Relaxed point defects in ScSbPt (F-43m)

Each is one defect in a periodic cell, named by the atoms that it adds and removes. Nearby atoms may have rearranged, and its site needn't be the most stable one. Unless it was free, the lattice is the bulk crystal's, which may come from another functional.

One Sb vacancy (Pt16Sb15Sc16, charge -1, atomic moments summing to 1.3 μB), relaxed in r2SCAN:
47
Lattice="-6.3521 6.3521 -6.3521 6.3521 6.3521 -6.3521 -6.3521 -6.3521 -6.3521" pbc="T T T"
Pt -7.954 1.598 -14.291
Pt -4.762 4.773 -14.3
Sc -6.371 0.015 -12.695
Sb -3.178 0.007 -12.7
Sb -6.352 3.162 -12.706
Sc -3.174 3.179 -12.712
Sb -3.18 6.363 -12.717
Sc -9.539 3.161 -12.614
Pt -7.874 4.805 -11.162
Pt -7.953 -1.581 -11.111
Pt -4.759 1.596 -11.112
Pt -1.579 4.761 -11.118
Sb -6.352 0.002 -9.546
Sc -3.174 -0.003 -9.53
Sb -0.005 -0.005 -9.533
Sc -9.539 0.096 -9.548
Sc -6.368 3.175 -9.532
Sb -3.152 3.177 -9.532
Sc 0.117 3.176 -9.533
Sc 3.165 6.258 -9.518
Sc -3.174 6.354 -9.536
Sb -0.004 6.358 -9.53
Sc -0.001 9.528 -9.533
Sb 3.169 9.529 -9.533
Pt -4.76 4.755 -7.953
Pt -4.763 -1.591 -7.936
Pt -7.873 1.546 -7.903
Pt -1.579 1.591 -7.948
Pt 1.528 4.825 -7.884
Sc 3.166 3.191 -6.452
Sb -6.357 -3.176 -6.361
Sc 0.004 0.006 -6.364
Sb -6.352 3.189 -6.356
Sc -3.174 3.173 -6.355
Sb -0.004 3.179 -6.35
Sb -3.176 6.346 -6.363
Sc -6.348 -0.008 -6.35
Sb -3.18 -0.01 -6.344
Pt -4.824 -4.825 -4.83
Pt -4.763 1.578 -4.766
Pt 1.589 1.59 -4.779
Pt 4.751 4.753 -4.777
Sb 0 0 -3.167
Sc -0.002 3.176 -3.181
Sb 3.169 3.177 -3.181
Pt -1.601 1.58 -1.603
Sc -0.019 -0.015 -0.02

One Sb vacancy (Pt16Sb15Sc16, charge -2, atomic moments summing to 0.7 μB), relaxed in r2SCAN:
47
Lattice="-6.3521 6.3521 -6.3521 6.3521 6.3521 -6.3521 -6.3521 -6.3521 -6.3521" pbc="T T T"
Pt -7.946 1.596 -14.278
Pt -4.748 4.776 -14.309
Sc -3.165 9.516 -12.884
Sb -9.534 0.017 -12.693
Sc -6.366 0.018 -12.693
Sb -6.347 3.188 -12.711
Sc -3.178 3.174 -12.72
Sc -6.325 6.373 -12.728
Sb -3.161 6.359 -12.712
Pt 1.496 1.54 -11.155
Pt -7.869 4.815 -11.157
Pt -7.942 -1.576 -11.117
Pt -4.769 1.586 -11.123
Pt -1.594 4.759 -11.117
Pt -4.744 7.955 -11.139
Pt -1.594 11.107 -11.14
Sb -6.34 -0.009 -9.522
Sc -3.178 -0.012 -9.535
Sb -0.009 -0.007 -9.525
Sc -9.518 0.14 -9.522
Sc -6.447 3.176 -9.532
Sb -3.198 3.177 -9.532
Sc 0.005 3.174 -9.535
Sc -3.178 6.363 -9.53
Sb -0.007 6.361 -9.541
Sb -3.167 9.53 -9.532
Sc 0 9.528 -9.532
Pt -4.744 -1.604 -7.926
Pt -7.87 1.536 -7.908
Pt -1.593 1.593 -7.949
Pt -4.77 4.764 -7.943
Pt 1.498 4.809 -7.914
Sb -6.355 -3.171 -6.358
Sb -3.161 -0.003 -6.35
Sb -0.001 3.171 -6.352
Sc -6.369 6.331 -6.376
Sb 3.17 6.335 -6.372
Sc -6.324 -0.022 -6.338
Sb -6.346 3.163 -6.35
Sc -3.178 3.178 -6.347
Sc -3.166 -3.165 -6.176
Pt -4.748 1.576 -4.758
Sc -3.164 -0.135 -3.192
Sb 0.013 0.012 -3.19
Sb -3.167 3.178 -3.18
Sc 0.012 3.176 -3.181
Pt -1.59 1.575 -1.599

One Sb vacancy (Pt16Sb15Sc16, charge -4, atomic moments summing to 0.7 μB), relaxed in r2SCAN:
47
Lattice="-6.3521 6.3521 -6.3521 6.3521 6.3521 -6.3521 -6.3521 -6.3521 -6.3521" pbc="T T T"
Pt -7.95 1.6 -14.272
Pt -4.75 4.78 -14.308
Sc -3.167 9.517 -12.939
Sc -6.383 0.036 -12.678
Sb -6.35 3.208 -12.71
Sc -3.179 3.174 -12.716
Sb -3.147 6.346 -12.7
Sc -6.312 6.388 -12.741
Pt 1.516 1.529 -11.159
Pt -7.943 -1.573 -11.117
Pt -4.781 1.596 -11.115
Pt -1.577 4.749 -11.108
Pt -4.743 7.957 -11.147
Pt -1.598 11.103 -11.147
Sb -6.339 -0.012 -9.505
Sc -3.179 -0.007 -9.535
Sb -0.013 -0.012 -9.544
Sc -9.518 0.178 -9.523
Sc -6.547 3.175 -9.533
Sb -3.192 3.177 -9.533
Sc 0.125 3.175 -9.533
Sc -3.179 6.357 -9.531
Sb -0.011 6.365 -9.52
Sb -3.17 9.53 -9.532
Sc -0.003 9.528 -9.533
Pt -1.577 1.602 -7.958
Pt -4.782 4.754 -7.953
Pt -4.743 -1.607 -7.919
Pt -7.883 1.527 -7.905
Pt 1.516 4.823 -7.906
Sb -6.355 -3.192 -6.358
Sb -3.147 0.008 -6.362
Sb -6.349 3.145 -6.351
Sc -3.179 3.177 -6.353
Sb 0 3.193 -6.352
Sc -6.383 6.316 -6.389
Sb -3.196 6.354 -6.354
Sb 3.156 6.351 -6.357
Sc -6.311 -0.038 -6.325
Sc -3.167 -3.166 -6.124
Pt -1.532 -1.527 -4.807
Pt -4.75 1.572 -4.758
Sc -3.167 -0.174 -3.191
Sb 0.014 0.015 -3.206
Sb -3.17 3.178 -3.18
Sc 0.012 3.176 -3.181
Pt -1.592 1.571 -1.599

One interstitial Sb atom (Pt16Sb17Sc16, charge +1), loosely relaxed in r2SCAN:
49
Lattice="-6.3521 6.3521 -6.3521 6.3521 6.3521 -6.3521 -6.3521 -6.3521 -6.3521" pbc="T T T"
Sc -6.354 3.222 -15.886
Pt -7.978 1.646 -14.256
Pt -4.755 4.767 -14.306
Sb -9.53 0.024 -12.702
Sc -9.47 3.219 -12.727
Sb -6.322 3.171 -12.709
Sc -3.216 3.154 -12.72
Sb -3.182 6.35 -12.713
Sc 0.012 6.324 -12.691
Sc -6.332 6.356 -12.723
Sc -3.178 9.516 -12.684
Sb 0.004 9.527 -12.693
Sc -0.002 12.688 -12.702
Pt -4.763 1.54 -11.142
Pt -11.092 1.603 -11.13
Pt -7.812 4.782 -11.143
Pt -1.666 4.788 -11.148
Pt -4.753 7.935 -11.131
Pt 1.571 7.956 -11.114
Sb 1.439 4.413 -10.827
Sc -9.532 -0.03 -9.533
Sb -6.35 -0.022 -9.54
Sc -3.192 -0.026 -9.538
Sb 0.001 0.006 -9.542
Sc -6.268 3.153 -9.522
Sb -3.237 3.179 -9.544
Sb -6.323 6.347 -9.532
Sc -3.21 6.355 -9.517
Sb -9.252 3.069 -9.424
Sc -0.256 3.065 -9.401
Sb -0.125 6.489 -9.437
Pt -4.78 -1.599 -7.978
Pt 1.613 4.766 -7.961
Pt -7.862 1.503 -7.87
Pt -1.674 1.52 -7.885
Pt -4.764 4.775 -7.907
Sb -6.491 -3.282 -6.518
Sb -3.153 0.006 -6.369
Sb 0.002 3.179 -6.357
Sc -0.002 6.335 -6.355
Sb 3.177 6.34 -6.382
Sc -3.193 3.172 -6.339
Pt -1.6 4.774 -4.78
Pt 4.756 4.768 -4.786
Sc -3.135 -0.003 -3.231
Sb -3.188 3.179 -3.194
Sc -0.002 3.168 -3.239
Sb 3.166 3.181 -3.193
Pt -1.638 1.527 -1.666

One interstitial Sb atom (Pt16Sb17Sc16, charge -1), loosely relaxed in r2SCAN:
49
Lattice="-6.3521 6.3521 -6.3521 6.3521 6.3521 -6.3521 -6.3521 -6.3521 -6.3521" pbc="T T T"
Sb -9.539 3.154 -15.852
Sc -6.369 3.132 -15.832
Sb -6.309 6.259 -15.788
Sc -3.091 6.258 -15.791
Sb -3.189 9.482 -15.841
Pt -1.585 7.95 -14.263
Pt -7.979 1.581 -14.233
Pt -4.771 4.7 -14.232
Sb -9.541 -0.037 -12.658
Sc -6.369 -0.016 -12.681
Sb -6.393 3.142 -12.671
Sc -3.242 3.141 -12.674
Sc -6.366 6.298 -12.663
Sb -3.195 6.341 -12.663
Sc -3.17 9.493 -12.672
Sb 0.011 9.495 -12.672
Sc 0.001 6.488 -12.616
Sb -0.654 2.185 -11.706
Pt -4.772 1.584 -11.113
Pt -7.982 4.701 -11.114
Pt -4.744 7.877 -11.122
Pt 1.603 7.938 -11.062
Pt -1.585 11.037 -11.084
Pt -10.96 1.445 -10.975
Pt -1.721 4.897 -10.916
Sb -6.311 0.027 -9.555
Sc -3.088 0.026 -9.558
Sc -6.369 3.151 -9.514
Sb -3.199 3.153 -9.469
Sb -6.365 6.288 -9.528
Sb -0.011 6.35 -9.467
Sc 3.126 6.271 -9.545
Sc -3.223 6.361 -9.453
Sb 3.15 9.486 -9.522
Sc 0.003 3.205 -9.32
Pt -4.606 -1.511 -8.019
Pt -1.584 1.552 -7.864
Pt -4.747 4.696 -7.935
Pt 1.607 4.757 -7.873
Sb -7.001 -2.263 -7.283
Sc -6.352 6.145 -6.385
Sc -3.304 -3.21 -6.322
Sb -3.188 -0.027 -6.333
Sc -3.173 3.141 -6.322
Sb 0.014 3.143 -6.319
Sb 3.156 6.297 -6.329
Pt -1.587 4.731 -4.779
Sc 0.004 3.078 -3.328
Pt -1.725 1.386 -1.731

Sc in place of one Pt atom (Pt15Sb16Sc17, charge -1, atomic moments summing to 1.6 μB), loosely relaxed in r2SCAN:
48
Lattice="-6.3521 6.3521 -6.3521 6.3521 6.3521 -6.3521 -6.3521 -6.3521 -6.3521" pbc="T T T"
Sc -6.352 3.183 -15.879
Sb -3.172 9.528 -15.874
Sc -3.098 6.271 -15.797
Pt -4.753 4.726 -14.258
Pt -1.558 7.933 -14.256
Sc -9.405 3.281 -12.804
Sc -0.106 12.589 -12.798
Sb -3.182 0.013 -12.695
Sb -6.34 3.165 -12.695
Sc -3.172 3.18 -12.712
Sb -0.029 3.212 -12.732
Sc -6.35 6.346 -12.714
Sb -3.183 6.365 -12.69
Pt -4.763 1.586 -11.123
Pt -1.625 4.807 -11.107
Pt -4.763 7.938 -11.116
Pt -1.622 11.068 -11.12
Sc -6.355 -3.173 -9.524
Sb -6.349 0.015 -9.547
Sc -3.162 -0.005 -9.531
Sb 0.001 0 -9.528
Sc -6.36 3.176 -9.531
Sb -3.177 3.159 -9.548
Sc -3.174 6.345 -9.519
Sb 0.011 6.36 -9.542
Sc -0.087 3.256 -9.428
Pt -4.755 -1.537 -7.993
Pt -4.769 4.708 -7.99
Pt -1.548 7.942 -7.985
Pt -1.616 1.588 -7.901
Pt 1.582 4.801 -7.899
Sc -6.355 -0.005 -6.36
Sc -3.172 3.175 -6.36
Sc 3.177 3.177 -6.36
Sb -3.157 6.326 -6.365
Sc -0.005 6.346 -6.358
Sb -3.184 0.011 -6.345
Sb -6.343 3.158 -6.346
Sb 0.01 3.165 -6.335
Sc -4.77 -4.751 -4.797
Pt -1.549 -1.546 -4.767
Pt -4.764 1.584 -4.769
Pt -1.554 4.719 -4.757
Sc -3.174 -0.015 -3.175
Sb 0.011 0.011 -3.183
Sb -3.187 3.161 -3.194
Sb 3.164 3.163 -3.184
Pt -1.628 1.578 -1.635

Sc in place of one Pt atom (Pt15Sb16Sc17, charge -3, atomic moments summing to 1.5 μB), loosely relaxed in r2SCAN:
48
Lattice="-6.3521 6.3521 -6.3521 6.3521 6.3521 -6.3521 -6.3521 -6.3521 -6.3521" pbc="T T T"
Sc -6.346 3.188 -15.884
Sb -6.356 6.34 -15.863
Sc -3.171 6.322 -15.855
Pt -1.557 7.941 -14.26
Pt -4.768 4.708 -14.243
Sc -6.381 0.003 -12.704
Sb -3.176 0.01 -12.696
Sb -6.361 3.163 -12.694
Sc -3.152 3.17 -12.702
Sc -6.347 6.35 -12.721
Sb -3.179 6.354 -12.7
Pt -4.767 1.587 -11.12
Sc 1.554 1.572 -11.135
Pt -1.619 4.798 -11.113
Pt -4.756 7.939 -11.121
Pt -1.616 11.083 -11.131
Sc -6.346 -3.177 -9.518
Sb -6.361 0.014 -9.544
Sc -3.152 0.004 -9.537
Sc -6.384 3.17 -9.537
Sb -3.172 3.165 -9.541
Sc 0.016 3.186 -9.519
Sb 3.16 3.169 -9.539
Sb -6.34 6.36 -9.541
Sc -3.177 6.351 -9.513
Sb 0.013 6.361 -9.538
Pt -4.768 -1.536 -7.998
Pt -4.768 4.716 -7.991
Pt -1.555 7.939 -7.985
Pt -1.619 1.594 -7.908
Pt 1.59 4.807 -7.899
Sb -6.356 -3.156 -6.366
Sc -3.171 -3.148 -6.385
Sc -6.347 -0.014 -6.357
Sb -3.179 0.006 -6.352
Sc -3.177 3.193 -6.356
Sc 3.174 3.174 -6.379
Sc -6.325 6.346 -6.36
Sb -3.176 6.348 -6.358
Sb -6.341 3.165 -6.346
Sb 0.013 3.168 -6.345
Pt -1.557 -1.553 -4.766
Pt -4.756 1.586 -4.768
Pt -1.554 4.722 -4.767
Sc -3.178 -0.024 -3.18
Sb -3.18 3.166 -3.18
Sb 3.172 3.175 -3.189
Pt -1.616 1.576 -1.624

Sc in place of one Pt atom (Pt15Sb16Sc17, charge -2, atomic moments summing to 2.2 μB), relaxed in r2SCAN:
48
Lattice="-6.3521 6.3521 -6.3521 6.3521 6.3521 -6.3521 -6.3521 -6.3521 -6.3521" pbc="T T T"
Sc -6.353 3.183 -15.881
Sb -6.358 6.345 -15.881
Pt -4.765 4.715 -14.252
Sb -3.175 0.013 -12.69
Sb -6.352 3.163 -12.691
Sc -3.165 3.178 -12.71
Sb -0.008 3.184 -12.708
Sc -6.349 6.348 -12.72
Sb -3.187 6.363 -12.7
Sc -11.113 1.588 -11.12
Pt -4.764 1.585 -11.122
Pt -1.625 4.808 -11.121
Pt -4.764 7.937 -11.12
Pt -1.625 11.069 -11.12
Sb -3.173 3.16 -9.55
Sc -6.351 -3.176 -9.521
Sc -9.456 -0.073 -9.46
Sb -6.352 0.012 -9.547
Sc -3.165 -0.005 -9.531
Sc -6.361 3.177 -9.532
Sc -0.069 3.247 -9.459
Sc -3.177 6.347 -9.521
Sb 0.009 6.359 -9.541
Pt -4.765 -1.543 -7.99
Pt -4.762 4.713 -7.991
Pt -1.554 7.94 -7.985
Pt -7.904 1.586 -7.904
Pt -1.621 1.587 -7.905
Pt 1.591 4.811 -7.899
Sc -3.104 -3.105 -6.429
Sc -6.352 -0.012 -6.36
Sc -3.175 3.183 -6.361
Sc 3.174 3.177 -6.367
Sc -6.421 6.278 -6.428
Sb -3.166 6.342 -6.359
Sc -0.01 6.348 -6.358
Sb -3.184 0.007 -6.345
Sb -6.344 3.168 -6.345
Sb 0.012 3.164 -6.348
Pt -1.549 -1.544 -4.767
Pt -4.765 1.586 -4.769
Pt -1.551 4.716 -4.768
Sb -3.165 -3.165 -3.174
Sc -3.175 -0.011 -3.177
Sb 0.012 0.011 -3.185
Sb -3.186 3.165 -3.191
Sb 3.164 3.163 -3.188
Pt -1.623 1.585 -1.632

Pt in place of one Sb atom (Pt17Sb15Sc16, charge -1, atomic moments summing to 1.4 μB), relaxed in r2SCAN:
48
Lattice="-6.3521 6.3521 -6.3521 6.3521 6.3521 -6.3521 -6.3521 -6.3521 -6.3521" pbc="T T T"
Sc -3.188 6.5 -15.866
Pt -7.954 1.602 -14.275
Pt -4.75 4.779 -14.307
Sc -3.18 9.514 -12.854
Sc -6.375 0.03 -12.679
Sb -3.177 0.004 -12.704
Sb -6.343 3.185 -12.72
Sc -3.175 3.178 -12.715
Sb -3.162 6.342 -12.696
Pt 1.502 1.516 -11.192
Pt -7.866 4.822 -11.179
Pt -7.953 -1.568 -11.108
Pt -4.775 1.6 -11.108
Pt -1.576 4.747 -11.104
Pt -4.75 7.953 -11.139
Pt -1.601 11.102 -11.143
Sb -6.343 -0.013 -9.523
Sc -3.175 -0.005 -9.531
Sb -0.018 -0.013 -9.535
Pt -9.517 3.169 -9.539
Sc -6.485 3.181 -9.527
Sb -3.175 3.178 -9.533
Sc 0.124 3.174 -9.535
Sc -3.178 6.357 -9.535
Sb -0.016 6.365 -9.532
Sc -0.001 9.53 -9.533
Pt -1.577 1.605 -7.962
Pt -4.773 4.753 -7.956
Pt -4.749 -1.599 -7.929
Pt -7.866 1.529 -7.887
Pt 1.499 4.84 -7.869
Sb -6.37 -3.179 -6.37
Sb -3.162 0.013 -6.366
Sc 0.026 0.026 -6.383
Sc -3.178 3.174 -6.352
Sc -6.376 6.321 -6.387
Sb -3.178 6.347 -6.361
Sc -6.326 -0.027 -6.33
Sb -6.341 3.164 -6.342
Sb -0.015 3.176 -6.344
Sc -3.189 -3.157 -6.207
Pt -4.75 1.57 -4.756
Sc -3.181 -0.144 -3.194
Sb 0.012 0.015 -3.191
Sb -3.177 3.175 -3.181
Sc 0 3.175 -3.179
Sb 3.175 3.177 -3.182
Pt -1.601 1.566 -1.607

Sb in place of one Pt atom (Pt15Sb17Sc16, charge +1), loosely relaxed in r2SCAN:
48
Lattice="-6.3521 6.3521 -6.3521 6.3521 6.3521 -6.3521 -6.3521 -6.3521 -6.3521" pbc="T T T"
Pt -7.931 4.765 -17.462
Sc -6.339 3.181 -15.857
Sb -3.203 3.21 -15.867
Sc -3.347 6.481 -15.826
Sb -6.417 6.269 -15.669
Pt -4.726 4.707 -14.193
Pt -1.567 7.896 -14.2
Sc -6.35 0.032 -12.674
Sb -3.187 0.016 -12.671
Sb -6.327 3.146 -12.669
Sc -3.195 3.127 -12.666
Sb -3.164 6.325 -12.682
Sb 0.007 9.506 -12.673
Sc -6.377 6.324 -12.649
Sb -10.956 1.71 -11.633
Pt -8.025 -1.525 -11.11
Pt -4.768 1.576 -11.075
Pt -1.525 4.68 -11.115
Pt 1.58 7.936 -11.077
Sc -3.151 6.304 -9.615
Sb -6.416 0.025 -9.526
Sc -3.162 0.01 -9.504
Sc 0.136 3.013 -9.469
Sb -3.142 3.144 -9.519
Sc -6.376 3.152 -9.501
Sb 0.026 6.29 -9.53
Sc 3.16 6.341 -9.491
Sb 3.247 3.285 -9.275
Pt -4.771 -1.535 -8.008
Pt -4.797 4.706 -7.981
Pt -1.54 7.928 -8.023
Pt -1.626 1.62 -7.848
Pt 1.535 4.807 -7.831
Sb -6.492 -3.039 -6.59
Sc -2.946 -2.945 -6.61
Sb -3.034 6.177 -6.626
Sc -6.446 6.239 -6.45
Sc -6.327 0.012 -6.327
Sb -3.202 0.031 -6.318
Sc -3.217 3.147 -6.319
Sb -0.026 3.192 -6.325
Sc 3.188 3.189 -6.289
Pt 1.574 1.574 -4.768
Pt -1.596 -1.589 -4.734
Sc -0.04 3.203 -3.257
Sb 0.003 0.003 -3.183
Sb 3.162 3.163 -3.226
Pt -1.617 1.572 -1.625

Sb in place of one Pt atom (Pt15Sb17Sc16, charge -1), loosely relaxed in r2SCAN:
48
Lattice="-6.3521 6.3521 -6.3521 6.3521 6.3521 -6.3521 -6.3521 -6.3521 -6.3521" pbc="T T T"
Sb -9.506 3.148 -15.834
Sc -6.327 3.155 -15.838
Sb -6.275 6.287 -15.801
Sb -3.103 9.486 -15.805
Pt -7.893 1.564 -14.263
Pt -4.727 4.711 -14.23
Pt -1.544 7.907 -14.244
Sb -3.178 -0.016 -12.666
Sb -6.328 3.143 -12.662
Sc -3.241 3.147 -12.674
Sc -9.451 3.188 -12.691
Sc -6.318 6.324 -12.68
Sb -3.172 6.356 -12.68
Sc -3.141 9.509 -12.677
Sb -9.442 -0.06 -12.623
Pt -4.741 1.567 -11.075
Pt -7.879 4.756 -11.092
Pt -4.718 7.92 -11.096
Pt -1.585 11.056 -11.073
Pt -1.636 4.833 -10.998
Sc -9.586 0.07 -9.589
Sb -6.331 0.003 -9.525
Sc -3.104 -0.004 -9.513
Sc -6.32 3.159 -9.485
Sb -3.126 3.151 -9.506
Sc 0.049 3.159 -9.475
Sb -6.309 6.337 -9.528
Sc -3.155 6.345 -9.454
Sb 0.032 6.335 -9.499
Sb 3.174 9.522 -9.528
Pt -4.635 -1.515 -7.984
Pt 4.672 7.811 -8.03
Pt -1.554 1.572 -7.902
Pt -4.71 4.712 -7.927
Pt 1.614 4.76 -7.891
Sb -6.896 -2.598 -6.913
Sc -6.486 6.138 -6.487
Sb -3.136 -0.013 -6.324
Sc -6.313 0.081 -6.312
Sb -6.313 3.133 -6.315
Sb 0.045 3.148 -6.335
Sc -3.126 3.155 -6.333
Sc 0.026 6.316 -6.324
Sb -5.431 -4.322 -5.471
Pt -4.722 1.573 -4.735
Pt -1.535 4.708 -4.733
Sc -3.173 -0.071 -3.178
Sc 0.027 3.142 -3.243

Sb in place of one Pt atom (Pt15Sb17Sc16, charge -3), loosely relaxed in r2SCAN:
48
Lattice="-6.3521 6.3521 -6.3521 6.3521 6.3521 -6.3521 -6.3521 -6.3521 -6.3521" pbc="T T T"
Sc -3.275 6.434 -15.964
Sc -6.328 3.151 -15.852
Sb -6.328 6.305 -15.822
Sb -3.135 9.431 -15.83
Pt -4.75 4.721 -14.248
Pt -1.548 7.906 -14.236
Sb -0.563 3.722 -13.25
Sc -9.266 3.319 -12.85
Sb -3.157 -0.019 -12.661
Sb -6.305 3.137 -12.663
Sc -3.264 3.142 -12.672
Sc -6.327 6.322 -12.678
Sb -3.181 6.354 -12.66
Sc 0.013 6.414 -12.67
Sc -3.158 9.495 -12.683
Sb 0.021 9.492 -12.661
Sc 0.024 12.618 -12.654
Sb -9.483 -0.052 -12.597
Pt -4.766 1.549 -11.079
Pt -7.871 4.771 -11.059
Pt -4.746 7.903 -11.085
Pt 1.603 7.911 -11.083
Pt -1.591 11.045 -11.088
Pt -1.65 4.794 -10.994
Sb -6.355 0.003 -9.53
Sc -3.103 0.002 -9.525
Sb -3.143 3.133 -9.511
Sc 0.073 3.068 -9.494
Sc -6.341 3.152 -9.481
Sb -6.325 6.342 -9.48
Sb 0.029 6.292 -9.518
Sc 3.171 6.26 -9.51
Sb -3.16 9.486 -9.526
Sb 3.168 9.494 -9.533
Sc -3.172 6.323 -9.44
Pt -4.648 -1.498 -8.026
Pt 4.685 7.811 -7.986
Pt -1.519 7.882 -7.953
Pt -1.586 1.566 -7.869
Pt -4.748 4.699 -7.925
Pt 1.603 4.74 -7.884
Sb -3.16 0 -6.304
Sb 0.024 3.137 -6.32
Sc -3.157 3.157 -6.321
Sc 0.011 6.302 -6.333
Sb -5.149 -4.106 -5.525
Pt -1.542 4.706 -4.732
Sc 0.015 3.142 -3.239

Sb in place of one Pt atom (Pt15Sb17Sc16, charge -5), loosely relaxed in r2SCAN:
48
Lattice="-6.3521 6.3521 -6.3521 6.3521 6.3521 -6.3521 -6.3521 -6.3521 -6.3521" pbc="T T T"
Sb -9.529 3.151 -15.849
Sb -6.477 6.106 -15.638
Pt -4.707 4.69 -14.222
Sc -6.375 0.015 -12.688
Sb -3.144 0.034 -12.667
Sb -6.346 3.16 -12.69
Sc -3.148 3.169 -12.702
Sc -6.322 6.348 -12.682
Sb -3.18 6.374 -12.736
Sc -3.163 9.513 -12.746
Sc -9.66 2.957 -12.495
Pt -7.873 4.793 -11.155
Pt -7.875 -1.622 -11.081
Pt -4.749 1.58 -11.12
Sb 0.836 1.622 -11.149
Pt -1.622 4.843 -11.087
Pt -4.731 7.934 -11.117
Pt -1.613 11.036 -11.143
Sc -9.674 0.218 -9.755
Sb -9.531 -3.146 -9.553
Sb -3.148 3.135 -9.566
Sc -6.373 3.151 -9.551
Sb -6.321 6.349 -9.573
Sb -6.347 0.012 -9.542
Sc -3.134 0 -9.533
Sb -9.463 3.225 -9.475
Sc -3.163 6.361 -9.485
Sb 0.035 6.395 -9.528
Sc 0.031 9.499 -9.527
Sc -0.067 3.35 -9.346
Pt -4.7 -1.518 -8.014
Pt -4.768 4.652 -8.05
Pt -1.52 7.975 -7.973
Pt -7.875 1.548 -7.91
Pt -1.614 1.608 -7.865
Pt 1.59 4.866 -7.836
Sb -6.525 -2.899 -6.634
Sc -6.412 6.169 -6.527
Sc -6.325 0.028 -6.354
Sb -6.32 3.128 -6.355
Sb -3.116 6.294 -6.405
Sb -3.178 -0.033 -6.33
Sc -3.16 3.213 -6.344
Sb 0.035 3.176 -6.305
Pt -4.732 1.586 -4.769
Sc -3.166 -0.047 -3.191
Sc 0.028 3.175 -3.211
Pt -1.621 1.552 -1.671

Sb in place of one Pt atom (Pt15Sb17Sc16, charge -2, atomic moments summing to 0.7 μB), loosely relaxed in r2SCAN:
48
Lattice="-6.3521 6.3521 -6.3521 6.3521 6.3521 -6.3521 -6.3521 -6.3521 -6.3521" pbc="T T T"
Sc -3.264 6.425 -15.955
Sb -6.317 6.292 -15.813
Sb -3.127 9.442 -15.814
Pt -4.743 4.717 -14.245
Pt -1.547 7.906 -14.233
Sb -0.562 3.727 -13.253
Sc -9.292 3.32 -12.848
Sb -3.16 -0.025 -12.669
Sb -6.307 3.137 -12.662
Sc -3.26 3.14 -12.671
Sc -6.33 6.32 -12.676
Sb -3.181 6.35 -12.67
Sc 0.019 6.415 -12.671
Sc -3.153 9.497 -12.681
Sb 0.027 9.498 -12.663
Sc 0.009 12.617 -12.669
Sb -9.474 -0.066 -12.611
Pt -4.757 1.55 -11.079
Pt -7.876 4.761 -11.061
Pt -4.743 7.901 -11.091
Pt 1.607 7.913 -11.081
Pt -1.589 11.05 -11.09
Pt -1.654 4.801 -10.998
Sb -6.354 0.003 -9.531
Sc -3.109 -0.002 -9.526
Sb -3.146 3.14 -9.504
Sc 0.055 3.09 -9.49
Sc -6.338 3.151 -9.478
Sb -6.322 6.338 -9.481
Sb 0.029 6.297 -9.513
Sc 3.177 6.267 -9.512
Sb -3.159 9.488 -9.525
Sc 0.021 9.498 -9.497
Sb 3.169 9.498 -9.527
Sc -3.169 6.327 -9.448
Pt -4.645 -1.499 -8.025
Pt 4.686 7.813 -7.988
Pt -1.584 1.565 -7.88
Pt -4.743 4.708 -7.918
Pt 1.605 4.737 -7.892
Pt -1.525 7.883 -7.939
Sb -3.158 0.002 -6.31
Sb 0.028 3.137 -6.328
Sc -3.151 3.151 -6.323
Sc 0.014 6.299 -6.331
Sb -5.18 -4.11 -5.509
Pt -1.544 4.701 -4.732
Sc 0.018 3.141 -3.24
